Relaxed structures: SiH on GeH

In the stack, the two sheets are strained by up to about 3% to share a cell.

The stack (Ge14H28Si14), relaxed in r2SCAN+rVV10:
56
Lattice="10.3939 0 0 -5.1969 9.0014 0 0 0 23.488" pbc="T T F"
H 0 0 6.987
H 6.682 1.286 6.989
H 2.97 2.572 6.989
H -0.743 3.859 6.989
H 5.939 5.143 6.989
H 2.227 6.429 6.989
H -1.483 7.716 6.989
Ge 0 0 8.523
Ge 6.683 1.289 8.525
Ge 2.971 2.569 8.525
Ge -0.743 3.859 8.526
Ge 5.937 5.144 8.525
Ge 2.226 6.429 8.525
Ge -1.483 7.715 8.525
Ge 4.457 0.858 9.292
Ge 0.741 2.143 9.289
Ge 7.423 3.432 9.292
Ge 3.711 4.712 9.291
Ge 0 6.001 9.294
Ge -3.712 7.288 9.285
Ge 2.97 8.572 9.289
H 4.454 0.86 10.827
H 0.739 2.144 10.824
H 7.425 3.429 10.829
H 3.714 4.714 10.827
H 0.001 6.002 10.83
H -3.709 7.289 10.819
H 2.969 8.569 10.824
H 8.478 0.603 12.794
H 1.799 1.884 12.793
H 5.506 3.17 12.789
H -1.175 4.456 12.789
H 2.536 5.744 12.79
H 6.247 7.026 12.799
H -0.432 8.312 12.79
Si 8.477 0.601 14.286
Si 1.797 1.884 14.286
Si 5.507 3.17 14.282
Si -1.175 4.456 14.283
Si 2.537 5.743 14.283
Si 6.248 7.027 14.291
Si -0.433 8.313 14.283
Si 0.31 0.17 14.983
Si 4.023 1.456 14.982
Si 7.735 2.742 14.983
Si 1.052 4.028 14.981
Si 4.764 5.313 14.983
Si -1.917 6.6 14.982
Si 1.795 7.885 14.982
H 0.31 0.17 16.476
H 4.023 1.456 16.475
H 7.734 2.742 16.476
H 1.052 4.028 16.475
H 4.764 5.313 16.476
H -1.917 6.599 16.475
H 1.795 7.886 16.475
